Relaxed structures: P63/mmc Nb4AlC3(0001) on Fm-3m Cu(111)

12 cells of Nb4AlC3(0001) on 19 of Cu(111), with [01-10] along [2-53]; the film is strained by +1.3% and +1.3% in the plane and −0.9% along its normal. The learned potential PET-MAD placed the film on the substrate, for up to three pairs of terminations. DFT then relaxed up to 6 Å on each side of the interface, with the rest of the substrate held and the rest of the film rigid, and the same atoms of each slab alone.

The interface (12 Al, 36 C, 114 Cu and 48 Nb atoms), relaxed in r2SCAN+rVV10:
210
Lattice="-1.262 -10.929 0 8.8338 -6.5574 0 0 0 35.84" pbc="T T F"
Cu 5.048 -14.577 6.813
Cu 7.572 -14.577 6.813
Cu 1.262 -12.391 6.813
Cu 3.787 -12.391 6.813
Cu 6.31 -12.391 6.813
Cu 0.001 -10.205 6.813
Cu 2.525 -10.205 6.813
Cu 5.048 -10.205 6.813
Cu 7.572 -10.205 6.813
Cu 1.263 -8.019 6.813
Cu 3.787 -8.019 6.813
Cu 6.31 -8.019 6.813
Cu 0.001 -5.834 6.813
Cu 2.525 -5.834 6.813
Cu 5.048 -5.834 6.813
Cu 7.572 -5.834 6.813
Cu 1.263 -3.648 6.813
Cu 3.787 -3.648 6.813
Cu 0.001 -1.462 6.813
Cu 7.572 -16.034 8.841
Cu 3.786 -13.849 8.841
Cu 6.31 -13.849 8.841
Cu 0 -11.663 8.841
Cu 2.524 -11.663 8.841
Cu 5.048 -11.663 8.841
Cu 7.572 -11.663 8.841
Cu 1.262 -9.477 8.841
Cu 3.786 -9.477 8.841
Cu 6.31 -9.477 8.841
Cu 0 -7.291 8.841
Cu 2.524 -7.291 8.841
Cu 5.048 -7.291 8.841
Cu 7.572 -7.291 8.841
Cu 1.262 -5.106 8.841
Cu 3.786 -5.106 8.841
Cu 6.31 -5.106 8.841
Cu 0 -2.92 8.841
Cu 2.524 -2.92 8.841
Cu 6.315 -15.298 10.873
Cu 2.529 -13.113 10.873
Cu 5.053 -13.113 10.873
Cu 7.577 -13.113 10.873
Cu -1.257 -10.927 10.873
Cu 1.267 -10.927 10.873
Cu 3.791 -10.927 10.873
Cu 6.315 -10.927 10.873
Cu 0.005 -8.741 10.873
Cu 2.529 -8.741 10.873
Cu 5.053 -8.741 10.873
Cu 7.577 -8.741 10.873
Cu 1.267 -6.555 10.873
Cu 3.791 -6.555 10.873
Cu 6.315 -6.555 10.873
Cu 0.005 -4.369 10.873
Cu 2.529 -4.369 10.873
Cu 5.053 -4.369 10.873
Cu 1.267 -2.184 10.873
Cu 5.037 -14.569 12.866
Cu 7.589 -14.556 12.869
Cu 1.285 -12.401 12.94
Cu 3.789 -12.379 12.928
Cu 6.316 -12.347 12.9
Cu 0.04 -10.218 12.903
Cu 7.588 -10.175 12.944
Cu 1.276 -8.016 12.935
Cu 6.318 -8.017 12.931
Cu 0.007 -5.802 12.919
Cu 2.511 -5.836 12.94
Cu 5.026 -5.846 12.897
Cu 7.59 -5.844 12.867
Cu 3.77 -3.658 12.912
Cu 1.27 -3.643 12.945
Cu 0.033 -1.468 12.917
Cu 2.546 -10.206 12.966
Cu 5.057 -10.181 12.965
Cu 3.784 -8.023 12.965
Cu 7.609 -16.012 14.835
Cu 6.285 -13.822 14.83
Cu 6.319 -5.138 14.825
Cu 3.754 -13.893 14.91
Cu 7.637 -7.298 14.919
Cu -0.02 -7.233 14.926
Cu 0.04 -11.662 14.977
Cu 2.518 -11.682 15.032
Cu 5.026 -11.67 14.988
Cu 7.558 -11.626 14.976
Cu 6.339 -9.472 15.033
Cu 1.27 -9.442 14.998
Cu 2.515 -7.269 15.036
Cu 5.08 -7.306 14.986
Cu 1.243 -5.086 15.026
Cu 3.77 -5.136 14.967
Cu 0.028 -2.912 15.027
Cu 2.52 -2.947 15.022
Cu 3.793 -9.473 15.078
Cu 6.312 -15.291 16.75
Cu 4.967 -13.273 16.94
Cu 7.387 -13.111 16.942
Cu -1.168 -10.767 16.944
Cu 6.497 -6.534 16.939
Cu 5.149 -4.527 16.919
Cu -0.098 -8.595 16.962
Cu 2.551 -13.257 17.085
Cu 3.735 -11.019 17.145
Cu 6.207 -10.99 17.086
Cu 1.26 -10.818 17.096
Cu 2.493 -8.671 17.148
Cu 5.148 -8.746 17.138
Cu 7.679 -8.652 17.09
Cu 3.912 -6.615 17.081
Cu 1.15 -6.518 17.09
Cu 2.576 -4.475 17.12
Cu -0.09 -4.356 17.126
Cu 1.334 -2.115 17.128
Nb 6.35 -15.325 19.291
Nb 5.072 -12.379 19.331
Nb 1.923 -12.043 19.345
Nb 6.979 -9.865 19.348
Nb 0.699 -9.133 19.332
Nb 5.699 -6.973 19.331
Nb 2.562 -6.577 19.344
Nb -0.57 -6.193 19.329
Nb 4.42 -4.021 19.323
Nb 1.297 -3.666 19.346
Nb 0.046 -0.785 19.329
Nb 3.822 -9.497 19.356
C 6.557 -13.503 20.445
C -1.015 -9.862 20.447
C 5.925 -5.125 20.444
C 3.407 -13.136 20.479
C 5.294 -10.584 20.5
C 2.144 -10.226 20.5
C 7.181 -8.036 20.484
C 4.03 -7.676 20.499
C 0.879 -7.317 20.484
C 2.771 -4.764 20.494
C -0.388 -4.395 20.496
C 1.51 -1.845 20.497
Nb 4.876 -14.239 21.758
Nb 6.765 -11.692 21.777
Nb 3.612 -11.321 21.783
Nb 0.449 -10.95 21.776
Nb 5.507 -8.77 21.784
Nb 2.348 -8.401 21.784
Nb -0.814 -8.041 21.761
Nb 7.399 -6.212 21.76
Nb 4.25 -5.848 21.773
Nb 1.086 -5.489 21.78
Nb 2.981 -2.939 21.778
Nb -0.176 -2.576 21.78
C 6.343 -15.326 23.102
C 5.084 -12.418 23.109
C 1.923 -12.048 23.112
C 6.976 -9.866 23.112
C 3.82 -9.497 23.114
C 0.659 -9.132 23.109
C 5.716 -6.942 23.109
C 2.56 -6.579 23.112
C -0.597 -6.223 23.109
C 4.454 -4.031 23.109
C 1.296 -3.669 23.113
C 0.03 -0.752 23.108
Nb 6.553 -13.506 24.419
Nb 3.398 -13.141 24.419
Nb 5.291 -10.591 24.419
Nb 2.136 -10.227 24.419
Nb -1.019 -9.863 24.419
Nb 7.184 -8.041 24.419
Nb 4.029 -7.677 24.419
Nb 0.874 -7.312 24.419
Nb 5.922 -5.127 24.419
Nb 2.767 -4.762 24.419
Nb -0.388 -4.398 24.419
Nb 1.505 -1.848 24.419
C 4.868 -14.235 25.71
C 6.761 -11.684 25.71
C 3.606 -11.32 25.71
C 0.451 -10.956 25.71
C 5.499 -8.77 25.71
C 2.344 -8.406 25.71
C -0.811 -8.041 25.71
C 7.392 -6.22 25.71
C 4.237 -5.856 25.71
C 1.083 -5.491 25.71
C 2.975 -2.941 25.71
C -0.18 -2.577 25.71
Nb 6.341 -15.326 26.867
Nb 5.079 -12.412 26.867
Nb 1.924 -12.047 26.867
Nb 6.972 -9.861 26.867
Nb 3.817 -9.497 26.867
Nb 0.662 -9.133 26.867
Nb 5.71 -6.947 26.867
Nb 2.555 -6.583 26.867
Nb -0.6 -6.218 26.867
Nb 4.448 -4.033 26.867
Nb 1.293 -3.668 26.867
Nb 0.031 -0.754 26.867
Al 6.559 -13.498 29.057
Al 3.404 -13.134 29.057
Al 5.297 -10.584 29.057
Al 2.142 -10.219 29.057
Al -1.013 -9.855 29.057
Al 7.19 -8.033 29.057
Al 4.035 -7.669 29.057
Al 0.88 -7.305 29.057
Al 5.928 -5.119 29.057
Al 2.773 -4.755 29.057
Al -0.382 -4.39 29.057
Al 1.511 -1.84 29.057

The strained slab of P63/mmc Nb4AlC3(0001) alone (12 Al, 36 C and 48 Nb atoms), relaxed in r2SCAN+rVV10:
96
Lattice="-1.262 -10.929 0 8.8338 -6.5574 0 0 0 23.04" pbc="T T F"
Nb 6.339 -15.323 6.67
Nb 5.077 -12.409 6.67
Nb 1.922 -12.045 6.67
Nb 6.97 -9.859 6.67
Nb 3.815 -9.495 6.67
Nb 0.66 -9.13 6.67
Nb 5.708 -6.944 6.67
Nb 2.553 -6.58 6.67
Nb -0.602 -6.216 6.67
Nb 4.446 -4.03 6.67
Nb 1.291 -3.666 6.67
Nb 0.029 -0.751 6.67
C 6.552 -13.501 7.778
C 3.397 -13.137 7.778
C 5.29 -10.586 7.778
C 2.135 -10.222 7.778
C -1.02 -9.858 7.778
C 7.183 -8.036 7.778
C 4.028 -7.672 7.778
C 0.873 -7.308 7.778
C 5.921 -5.122 7.778
C 2.766 -4.758 7.778
C -0.389 -4.393 7.778
C 1.504 -1.843 7.778
Nb 4.872 -14.228 9.097
Nb 6.765 -11.678 9.097
Nb 3.61 -11.314 9.097
Nb 0.455 -10.95 9.097
Nb 5.503 -8.764 9.097
Nb 2.348 -8.399 9.097
Nb -0.807 -8.035 9.097
Nb 7.396 -6.214 9.097
Nb 4.241 -5.849 9.097
Nb 1.086 -5.485 9.097
Nb 2.979 -2.935 9.097
Nb -0.176 -2.571 9.097
C 6.343 -15.321 10.428
C 5.081 -12.407 10.428
C 1.926 -12.043 10.428
C 6.974 -9.857 10.428
C 3.819 -9.493 10.428
C 0.664 -9.128 10.428
C 5.712 -6.943 10.428
C 2.557 -6.578 10.428
C -0.598 -6.214 10.428
C 4.45 -4.028 10.428
C 1.295 -3.664 10.428
C 0.033 -0.75 10.428
Nb 6.555 -13.499 11.736
Nb 3.401 -13.135 11.736
Nb 5.293 -10.585 11.736
Nb 2.139 -10.221 11.736
Nb -1.016 -9.857 11.736
Nb 7.186 -8.035 11.736
Nb 4.031 -7.671 11.736
Nb 0.876 -7.306 11.736
Nb 5.924 -5.121 11.736
Nb 2.77 -4.756 11.736
Nb -0.385 -4.392 11.736
Nb 1.508 -1.842 11.736
C 4.871 -14.228 13.027
C 6.764 -11.678 13.027
C 3.609 -11.314 13.027
C 0.454 -10.95 13.027
C 5.502 -8.764 13.027
C 2.347 -8.4 13.027
C -0.808 -8.035 13.027
C 7.395 -6.214 13.027
C 4.24 -5.85 13.027
C 1.085 -5.485 13.027
C 2.978 -2.935 13.027
C -0.177 -2.571 13.027
Nb 6.344 -15.32 14.184
Nb 5.082 -12.405 14.184
Nb 1.927 -12.041 14.184
Nb 6.975 -9.855 14.184
Nb 3.82 -9.491 14.184
Nb 0.665 -9.127 14.184
Nb 5.713 -6.941 14.184
Nb 2.558 -6.577 14.184
Nb -0.597 -6.212 14.184
Nb 4.451 -4.027 14.184
Nb 1.296 -3.662 14.184
Nb 0.034 -0.748 14.184
Al 6.562 -13.492 16.374
Al 3.407 -13.128 16.374
Al 5.3 -10.577 16.374
Al 2.145 -10.213 16.374
Al -1.01 -9.849 16.374
Al 7.193 -8.027 16.374
Al 4.038 -7.663 16.374
Al 0.883 -7.299 16.374
Al 5.931 -5.113 16.374
Al 2.776 -4.749 16.374
Al -0.379 -4.384 16.374
Al 1.514 -1.834 16.374

The interface (12 Al, 36 C, 114 Cu and 48 Nb atoms), relaxed in r2SCAN+rVV10:
210
Lattice="-1.262 -10.929 0 8.8338 -6.5574 0 0 0 35.84" pbc="T T F"
Cu 5.048 -14.577 6.925
Cu 7.572 -14.577 6.925
Cu 1.262 -12.391 6.925
Cu 3.787 -12.391 6.925
Cu 6.31 -12.391 6.925
Cu 0.001 -10.205 6.925
Cu 2.525 -10.205 6.925
Cu 5.048 -10.205 6.925
Cu 7.572 -10.205 6.925
Cu 1.263 -8.019 6.925
Cu 3.787 -8.019 6.925
Cu 6.31 -8.019 6.925
Cu 0.001 -5.834 6.925
Cu 2.525 -5.834 6.925
Cu 5.048 -5.834 6.925
Cu 7.572 -5.834 6.925
Cu 1.263 -3.648 6.925
Cu 3.787 -3.648 6.925
Cu 0.001 -1.462 6.925
Cu 7.572 -16.034 8.952
Cu 3.786 -13.849 8.952
Cu 6.31 -13.849 8.952
Cu 0 -11.663 8.952
Cu 2.524 -11.663 8.952
Cu 5.048 -11.663 8.952
Cu 7.572 -11.663 8.952
Cu 1.262 -9.477 8.952
Cu 3.786 -9.477 8.952
Cu 6.31 -9.477 8.952
Cu 0 -7.291 8.952
Cu 2.524 -7.291 8.952
Cu 5.048 -7.291 8.952
Cu 7.572 -7.291 8.952
Cu 1.262 -5.106 8.952
Cu 3.786 -5.106 8.952
Cu 6.31 -5.106 8.952
Cu 0 -2.92 8.952
Cu 2.524 -2.92 8.952
Cu 6.315 -15.298 10.985
Cu 2.529 -13.113 10.985
Cu 5.053 -13.113 10.985
Cu 7.577 -13.113 10.985
Cu -1.257 -10.927 10.985
Cu 1.267 -10.927 10.985
Cu 3.791 -10.927 10.985
Cu 6.315 -10.927 10.985
Cu 0.005 -8.741 10.985
Cu 2.529 -8.741 10.985
Cu 5.053 -8.741 10.985
Cu 7.577 -8.741 10.985
Cu 1.267 -6.555 10.985
Cu 3.791 -6.555 10.985
Cu 6.315 -6.555 10.985
Cu 0.005 -4.369 10.985
Cu 2.529 -4.369 10.985
Cu 5.053 -4.369 10.985
Cu 1.267 -2.184 10.985
Cu 5.068 -14.584 12.989
Cu 7.588 -14.588 13.041
Cu 1.268 -12.386 13.024
Cu 3.798 -12.363 13
Cu 6.314 -12.376 13.033
Cu 2.534 -10.178 13.049
Cu 7.603 -5.853 13.033
Cu 2.499 -5.842 13.026
Cu 5.055 -5.841 13.01
Cu 1.24 -3.656 13.037
Cu 3.777 -3.649 12.986
Cu 0.024 -10.215 13.058
Cu 5.057 -10.175 13.055
Cu 7.568 -10.197 13.076
Cu 1.26 -8.019 13.073
Cu 3.788 -8.003 13.056
Cu 6.323 -8.02 13.066
Cu -0.021 -5.84 13.054
Cu 0.008 -1.473 13.068
Cu 3.785 -13.84 14.946
Cu 6.307 -13.836 15.027
Cu 2.517 -11.646 15.034
Cu 3.773 -5.12 14.992
Cu 6.336 -5.122 15.006
Cu 2.498 -2.94 15.021
Cu 7.597 -16.05 15.095
Cu 0.002 -11.693 15.125
Cu 5.038 -11.625 15.062
Cu 7.542 -11.643 15.14
Cu 3.788 -9.447 15.125
Cu -0.019 -7.293 15.14
Cu 2.525 -7.288 15.128
Cu 5.072 -7.283 15.111
Cu 1.223 -5.126 15.089
Cu 1.262 -9.479 15.153
Cu 6.311 -9.464 15.179
Cu 7.58 -7.301 15.15
Cu -0.014 -2.931 15.17
Cu 5.059 -4.34 16.93
Cu 6.296 -15.255 17.044
Cu 2.531 -13.164 16.963
Cu 4.978 -13.125 17.007
Cu 2.562 -4.417 17.038
Cu 3.714 -10.961 17.12
Cu 3.836 -6.505 17.142
Cu 7.495 -13.112 17.181
Cu 1.258 -10.99 17.182
Cu -1.238 -10.921 17.216
Cu 2.517 -8.75 17.238
Cu -0.03 -8.73 17.248
Cu 1.285 -6.57 17.207
Cu 6.34 -6.454 17.234
Cu 6.202 -10.951 17.307
Cu 5.034 -8.699 17.262
Cu -0.003 -4.431 17.27
Cu 1.335 -2.278 17.253
Cu 7.592 -8.739 17.361
Al 5.807 -12.915 19.243
Al 2.294 -12.458 19.228
Al 4.9 -4.985 19.212
Al 6.883 -16.053 19.262
Al 7.514 -10.42 19.333
Al 4.392 -10.073 19.292
Al 1.156 -9.694 19.297
Al 6.215 -7.71 19.319
Al 2.964 -7.274 19.285
Al -0.075 -6.833 19.29
Al 1.647 -4.198 19.267
Al 0.43 -1.329 19.313
Nb 3.893 -13.752 21.449
Nb 7.055 -14.12 21.499
Nb 5.791 -11.194 21.521
Nb 2.631 -10.828 21.507
Nb -0.524 -10.475 21.522
Nb 7.678 -8.655 21.548
Nb 4.523 -8.29 21.525
Nb 1.365 -7.924 21.526
Nb 6.422 -5.751 21.499
Nb 3.252 -5.382 21.491
Nb 0.102 -5.008 21.526
Nb 1.991 -2.455 21.503
C 5.356 -14.844 22.657
C 7.254 -12.302 22.696
C 4.1 -11.945 22.666
C 0.951 -11.568 22.692
C 5.99 -9.382 22.711
C 2.839 -9.018 22.702
C -0.318 -8.653 22.7
C 7.888 -6.828 22.703
C 4.73 -6.461 22.686
C 1.579 -6.102 22.697
C 3.479 -3.55 22.655
C 0.322 -3.189 22.705
Nb 6.826 -15.939 23.975
Nb 5.561 -13.034 23.965
Nb 2.421 -12.667 23.963
Nb 7.461 -10.481 23.991
Nb 4.305 -10.117 23.982
Nb 1.155 -9.751 23.984
Nb 6.198 -7.557 23.987
Nb 3.045 -7.192 23.982
Nb -0.114 -6.835 23.983
Nb 4.937 -4.642 23.959
Nb 1.789 -4.282 23.974
Nb 0.527 -1.371 23.988
C 7.044 -14.119 25.307
C 3.89 -13.754 25.307
C 5.782 -11.204 25.307
C 2.628 -10.84 25.307
C -0.527 -10.476 25.307
C 7.675 -8.654 25.307
C 4.521 -8.29 25.307
C 1.366 -7.926 25.307
C 6.413 -5.74 25.307
C 3.259 -5.375 25.307
C 0.104 -5.011 25.307
C 1.997 -2.461 25.307
Nb 5.364 -14.845 26.592
Nb 7.257 -12.295 26.592
Nb 4.102 -11.931 26.592
Nb 0.947 -11.567 26.592
Nb 5.995 -9.381 26.592
Nb 2.84 -9.017 26.592
Nb -0.315 -8.652 26.592
Nb 7.888 -6.831 26.592
Nb 4.733 -6.467 26.592
Nb 1.578 -6.102 26.592
Nb 3.471 -3.552 26.592
Nb 0.316 -3.188 26.592
C 6.834 -15.939 27.947
C 5.572 -13.024 27.947
C 2.417 -12.66 27.947
C 7.465 -10.474 27.947
C 4.309 -10.11 27.947
C 1.155 -9.746 27.947
C 6.202 -7.56 27.947
C 3.048 -7.196 27.947
C -0.107 -6.831 27.947
C 4.941 -4.645 27.947
C 1.786 -4.281 27.947
C 0.524 -1.367 27.947
Nb 7.044 -14.116 29.042
Nb 3.889 -13.752 29.042
Nb 5.782 -11.202 29.042
Nb 2.627 -10.838 29.042
Nb -0.528 -10.473 29.042
Nb 7.675 -8.652 29.042
Nb 4.52 -8.287 29.042
Nb 1.365 -7.923 29.042
Nb 6.413 -5.737 29.042
Nb 3.258 -5.373 29.042
Nb 0.103 -5.009 29.042
Nb 1.996 -2.459 29.042

The strained slab of P63/mmc Nb4AlC3(0001) alone (12 Al, 36 C and 48 Nb atoms), relaxed in r2SCAN+rVV10:
96
Lattice="-1.262 -10.929 0 8.8338 -6.5574 0 0 0 23.04" pbc="T T F"
Al 6.852 -15.917 6.648
Al 5.59 -13.003 6.648
Al 2.435 -12.639 6.648
Al 7.483 -10.453 6.648
Al 4.328 -10.089 6.648
Al 1.173 -9.724 6.648
Al 6.221 -7.539 6.648
Al 3.066 -7.174 6.648
Al -0.088 -6.81 6.648
Al 4.959 -4.624 6.648
Al 1.804 -4.26 6.648
Al 0.542 -1.346 6.648
Nb 7.056 -14.098 8.845
Nb 3.901 -13.734 8.845
Nb 5.794 -11.184 8.845
Nb 2.639 -10.819 8.845
Nb -0.516 -10.455 8.845
Nb 7.687 -8.633 8.845
Nb 4.532 -8.269 8.845
Nb 1.377 -7.905 8.845
Nb 6.425 -5.719 8.845
Nb 3.27 -5.355 8.845
Nb 0.115 -4.99 8.845
Nb 2.008 -2.441 8.845
C 5.374 -14.826 10.034
C 7.267 -12.276 10.034
C 4.112 -11.912 10.034
C 0.957 -11.548 10.034
C 6.005 -9.362 10.034
C 2.85 -8.998 10.034
C -0.305 -8.633 10.034
C 7.898 -6.812 10.034
C 4.743 -6.448 10.034
C 1.588 -6.083 10.034
C 3.481 -3.533 10.034
C 0.326 -3.169 10.034
Nb 6.844 -15.92 11.321
Nb 5.582 -13.006 11.321
Nb 2.428 -12.642 11.321
Nb 7.475 -10.456 11.321
Nb 4.32 -10.091 11.321
Nb 1.166 -9.727 11.321
Nb 6.213 -7.541 11.321
Nb 3.058 -7.177 11.321
Nb -0.096 -6.813 11.321
Nb 4.951 -4.627 11.321
Nb 1.797 -4.263 11.321
Nb 0.535 -1.348 11.321
C 7.057 -14.098 12.641
C 3.902 -13.733 12.641
C 5.795 -11.183 12.641
C 2.64 -10.819 12.641
C -0.514 -10.455 12.641
C 7.688 -8.633 12.641
C 4.533 -8.269 12.641
C 1.378 -7.905 12.641
C 6.426 -5.719 12.641
C 3.271 -5.354 12.641
C 0.116 -4.99 12.641
C 2.009 -2.44 12.641
Nb 5.377 -14.824 13.927
Nb 7.27 -12.274 13.927
Nb 4.115 -11.91 13.927
Nb 0.96 -11.546 13.927
Nb 6.008 -9.36 13.927
Nb 2.853 -8.996 13.927
Nb -0.302 -8.631 13.927
Nb 7.901 -6.81 13.927
Nb 4.746 -6.446 13.927
Nb 1.591 -6.081 13.927
Nb 3.484 -3.531 13.927
Nb 0.329 -3.167 13.927
C 6.846 -15.918 15.281
C 5.584 -13.003 15.281
C 2.43 -12.639 15.281
C 7.477 -10.453 15.281
C 4.322 -10.089 15.281
C 1.168 -9.725 15.281
C 6.215 -7.539 15.281
C 3.061 -7.175 15.281
C -0.095 -6.81 15.281
C 4.953 -4.624 15.281
C 1.799 -4.26 15.281
C 0.537 -1.346 15.281
Nb 7.057 -14.095 16.376
Nb 3.902 -13.731 16.376
Nb 5.795 -11.181 16.376
Nb 2.64 -10.817 16.376
Nb -0.515 -10.452 16.376
Nb 7.688 -8.631 16.376
Nb 4.533 -8.266 16.376
Nb 1.378 -7.902 16.376
Nb 6.426 -5.716 16.376
Nb 3.271 -5.352 16.376
Nb 0.116 -4.988 16.376
Nb 2.009 -2.438 16.376
